Relaxed structures: R32 Ni3Se2(10-11) on P63/mmc BaNiO3(11-20)

5 cells of Ni3Se2(10-11) on 2 of BaNiO3(11-20), with [11-2-3] along [0001]; the film is strained by +3.4% and +2.1% in the plane and −2.4% along its normal. The learned potential PET-MAD placed the film on the substrate, for up to three pairs of terminations. DFT then relaxed up to 6 Å on each side of the interface, with the rest of the substrate held and the rest of the film rigid, and the same atoms of each slab alone.

The interface (32 Ba, 77 Ni, 96 O and 30 Se atoms), relaxed in r2SCAN+rVV10:
235
Lattice="9.5271 0 0 0 9.7264 0 0 0 48" pbc="T T F"
O 3.559 0.714 6.973
O 8.322 0.714 6.973
O 1.175 9.013 6.973
O 5.939 9.013 6.973
Ni 2.368 0.001 8.148
Ni 4.75 0.001 8.149
Ni 7.131 0.001 8.148
Ni 9.514 0.001 8.149
O 1.179 1.463 8.189
O 5.943 1.463 8.189
Ba 3.561 2.979 8.218
Ba 8.325 2.979 8.218
Ba 1.193 6.75 8.214
Ba 5.956 6.75 8.214
O 3.559 8.264 8.187
O 8.323 8.264 8.187
O 3.561 0.742 9.446
O 8.325 0.742 9.446
O 1.179 8.983 9.449
O 5.943 8.983 9.449
O 1.192 4.148 9.548
O 5.955 4.148 9.548
O 3.573 5.578 9.549
O 8.337 5.578 9.549
O 3.572 3.42 10.842
O 8.336 3.42 10.842
Ni 0.001 4.863 10.822
Ni 2.382 4.864 10.823
Ni 4.764 4.863 10.822
Ni 7.145 4.864 10.823
O 1.192 6.306 10.845
O 5.956 6.306 10.845
Ba 1.184 1.584 10.963
Ba 5.947 1.584 10.963
Ba 3.575 8.141 10.963
Ba 8.338 8.141 10.963
O 1.192 4.156 12.076
O 5.956 4.156 12.076
O 3.574 5.57 12.076
O 8.338 5.57 12.076
O 3.573 0.721 12.503
O 8.336 0.721 12.503
O 1.191 9.005 12.503
O 5.954 9.005 12.503
Ni 0 0 13.752
Ni 2.382 0 13.752
Ni 4.763 0 13.752
Ni 7.145 0 13.752
O 1.191 1.442 13.752
O 5.954 1.442 13.752
Ba 3.573 3.242 13.752
Ba 8.336 3.242 13.752
Ba 1.191 6.484 13.752
Ba 5.954 6.484 13.752
O 3.573 8.284 13.752
O 8.336 8.284 13.752
O 3.573 0.721 15.001
O 8.336 0.721 15.001
O 1.191 9.005 15.001
O 5.954 9.005 15.001
O 1.191 4.142 15.311
O 5.954 4.142 15.311
O 3.573 5.584 15.311
O 8.336 5.584 15.311
Ba 1.191 1.621 16.559
Ba 5.954 1.621 16.559
O 3.573 3.421 16.559
O 8.336 3.421 16.559
Ni 0 4.863 16.559
Ni 2.382 4.863 16.559
Ni 4.763 4.863 16.559
Ni 7.145 4.863 16.559
O 1.191 6.305 16.559
O 5.954 6.305 16.559
Ba 3.573 8.105 16.559
Ba 8.336 8.105 16.559
O 1.191 4.142 17.808
O 5.954 4.142 17.808
O 3.573 5.584 17.808
O 8.336 5.584 17.808
O 3.573 0.721 18.119
O 8.336 0.721 18.119
O 1.191 9.005 18.119
O 5.954 9.005 18.119
Ni 0 0 19.367
Ni 2.382 0 19.367
Ni 4.763 0 19.367
Ni 7.145 0 19.367
O 1.191 1.442 19.367
O 5.954 1.442 19.367
Ba 3.573 3.242 19.367
Ba 8.336 3.242 19.367
Ba 1.191 6.484 19.367
Ba 5.954 6.484 19.367
O 3.573 8.284 19.367
O 8.336 8.284 19.367
O 3.573 0.721 20.616
O 8.336 0.721 20.616
O 1.191 9.005 20.616
O 5.954 9.005 20.616
O 1.191 4.142 20.926
O 5.954 4.142 20.926
O 3.573 5.584 20.926
O 8.336 5.584 20.926
Ba 1.191 1.621 22.175
Ba 5.954 1.621 22.175
O 3.573 3.421 22.175
O 8.336 3.421 22.175
Ni 0 4.863 22.175
Ni 2.382 4.863 22.175
Ni 4.763 4.863 22.175
Ni 7.145 4.863 22.175
O 1.191 6.305 22.175
O 5.954 6.305 22.175
Ba 3.573 8.105 22.175
Ba 8.336 8.105 22.175
O 1.191 4.142 23.424
O 5.954 4.142 23.424
O 3.573 5.584 23.424
O 8.336 5.584 23.424
O 3.685 0.694 23.81
O 8.444 0.732 23.8
O 1.3 9.044 23.811
O 6.068 8.998 23.79
Ba 1.212 6.475 24.938
Ni 0.111 0.03 25.049
O 6.056 1.412 25.031
Ba 3.589 3.236 24.961
Ba 8.29 3.301 25.006
Ba 5.908 6.436 25.008
O 3.665 8.277 25.039
O 8.469 8.306 25.013
Ni 4.873 9.698 25.046
Ni 7.255 9.719 25.032
Ni 2.492 0.007 25.065
O 1.315 1.457 25.058
O 3.705 0.683 26.322
O 8.431 0.736 26.308
O 1.292 9.045 26.328
O 6.075 8.972 26.295
O 3.404 5.588 26.44
O 5.793 4.058 26.503
O 0.899 4.171 26.479
O 8.041 5.643 26.57
O 3.256 3.385 27.639
Ba 6.056 1.673 27.72
Ni 4.507 4.751 27.742
Ni 2.145 4.894 27.662
O 0.991 6.38 27.664
Ba 3.595 7.887 27.738
Ba 8.467 8.001 27.677
Ba 1.152 1.85 27.77
O 8.162 3.48 27.816
Ni 6.903 4.856 27.832
Ni 9.295 4.962 27.802
O 5.656 6.212 27.787
O 5.668 3.88 28.934
O 1.042 4.286 28.995
O 3.261 5.507 28.978
O 8.034 5.747 29.068
Ni 1.977 5.118 30.449
Se 3.536 1.669 30.532
Ni 7.517 6.713 30.626
Se 7.341 9.332 30.589
Ni 5.37 3.384 30.703
Se 1.67 7.603 30.658
Se 9.003 3.304 30.825
Ni 9.114 1.089 30.875
Se 5.445 5.705 30.881
Ni 3.403 9.122 30.916
Ni 5.42 0.692 31.611
Ni 1.576 2.586 31.606
Ni 9.23 8.444 31.673
Ni 7.294 4.519 31.844
Ni 3.511 6.639 31.815
Ni 0.226 4.524 32.643
Ni 3.933 2.603 32.671
Se 6.295 2.575 32.747
Se 2.57 4.554 32.665
Se 0.692 0.613 32.805
Ni 7.701 0.607 32.773
Se 8.384 6.475 32.773
Ni 2.022 8.43 32.83
Se 4.557 8.491 32.805
Ni 5.959 6.562 32.863
Ni 9.161 1.14 34.794
Se 3.429 1.6 34.765
Ni 5.335 3.073 34.8
Se 9.177 3.54 34.755
Ni 1.562 5.008 34.775
Se 5.345 5.473 34.81
Ni 7.321 6.983 34.824
Se 1.526 7.398 34.814
Ni 3.467 8.931 34.807
Se 7.243 9.358 34.804
Ni 5.361 0.669 35.82
Ni 1.55 2.615 35.82
Ni 7.266 4.56 35.82
Ni 3.455 6.505 35.82
Ni 9.171 8.45 35.82
Se 0.662 0.638 36.838
Ni 7.753 0.646 36.838
Ni 3.942 2.591 36.838
Se 6.379 2.583 36.838
Ni 0.131 4.537 36.838
Se 2.568 4.529 36.838
Ni 5.848 6.482 36.838
Se 8.284 6.474 36.838
Ni 2.037 8.427 36.838
Se 4.473 8.419 36.838
Ni 9.195 1.124 38.852
Se 3.361 1.584 38.854
Ni 5.384 3.069 38.852
Se 9.078 3.529 38.854
Ni 1.573 5.014 38.852
Se 5.267 5.475 38.854
Ni 7.29 6.96 38.852
Se 1.456 7.42 38.854
Ni 3.479 8.905 38.852
Se 7.172 9.365 38.854
Ni 5.261 0.689 39.928
Ni 1.45 2.635 39.928
Ni 7.166 4.58 39.928
Ni 3.356 6.525 39.928
Ni 9.072 8.47 39.928
Ni 7.655 0.842 40.737
Ni 3.844 2.788 40.737
Ni 0.034 4.733 40.737
Ni 5.75 6.678 40.737
Ni 1.939 8.623 40.737
Se 0.464 0.663 41.025
Se 6.18 2.608 41.025
Se 2.369 4.553 41.025
Se 8.086 6.498 41.025
Se 4.275 8.444 41.025

The strained slab of R32 Ni3Se2(10-11) alone (45 Ni and 30 Se atoms), relaxed in r2SCAN+rVV10:
75
Lattice="9.5271 0 0 0 9.7264 0 0 0 24" pbc="T T F"
Se 3.592 1.737 6.806
Se 9.308 3.682 6.806
Se 5.497 5.628 6.806
Se 1.687 7.573 6.806
Se 7.403 9.518 6.806
Ni 9.176 1.357 7.07
Ni 5.365 3.302 7.07
Ni 1.554 5.247 7.07
Ni 7.271 7.193 7.07
Ni 3.459 9.138 7.07
Ni 5.46 0.75 7.891
Ni 1.649 2.696 7.891
Ni 7.365 4.641 7.89
Ni 3.555 6.586 7.891
Ni 9.271 8.532 7.891
Se 0.738 0.688 8.961
Ni 7.788 0.665 8.961
Ni 3.978 2.611 8.961
Se 6.455 2.633 8.961
Ni 0.167 4.556 8.961
Se 2.644 4.578 8.961
Ni 5.883 6.501 8.961
Se 8.36 6.524 8.961
Ni 2.072 8.447 8.961
Se 4.549 8.469 8.961
Ni 9.202 1.141 10.986
Se 3.458 1.589 10.976
Ni 5.392 3.086 10.986
Se 9.174 3.534 10.976
Ni 1.581 5.031 10.986
Se 5.363 5.48 10.976
Ni 7.297 6.977 10.986
Se 1.553 7.425 10.976
Ni 3.486 8.922 10.986
Se 7.269 9.37 10.976
Ni 5.382 0.677 12.007
Ni 1.571 2.623 12.007
Ni 7.287 4.568 12.007
Ni 3.476 6.513 12.007
Ni 9.193 8.459 12.007
Se 0.683 0.646 13.025
Ni 7.774 0.654 13.025
Ni 3.963 2.599 13.025
Se 6.4 2.591 13.025
Ni 0.153 4.545 13.025
Se 2.589 4.537 13.025
Ni 5.869 6.49 13.025
Se 8.305 6.482 13.025
Ni 2.058 8.435 13.025
Se 4.494 8.427 13.025
Ni 9.216 1.132 15.039
Se 3.382 1.592 15.041
Ni 5.405 3.077 15.039
Se 9.099 3.537 15.041
Ni 1.594 5.022 15.039
Se 5.288 5.483 15.041
Ni 7.311 6.968 15.039
Se 1.477 7.428 15.041
Ni 3.5 8.913 15.039
Se 7.193 9.373 15.041
Ni 5.282 0.697 16.115
Ni 1.471 2.643 16.115
Ni 7.188 4.588 16.115
Ni 3.377 6.533 16.115
Ni 9.093 8.479 16.115
Ni 7.676 0.85 16.924
Ni 3.866 2.796 16.924
Ni 0.055 4.741 16.924
Ni 5.771 6.686 16.924
Ni 1.96 8.631 16.924
Se 0.485 0.671 17.212
Se 6.202 2.616 17.212
Se 2.391 4.561 17.212
Se 8.107 6.506 17.212
Se 4.296 8.452 17.212
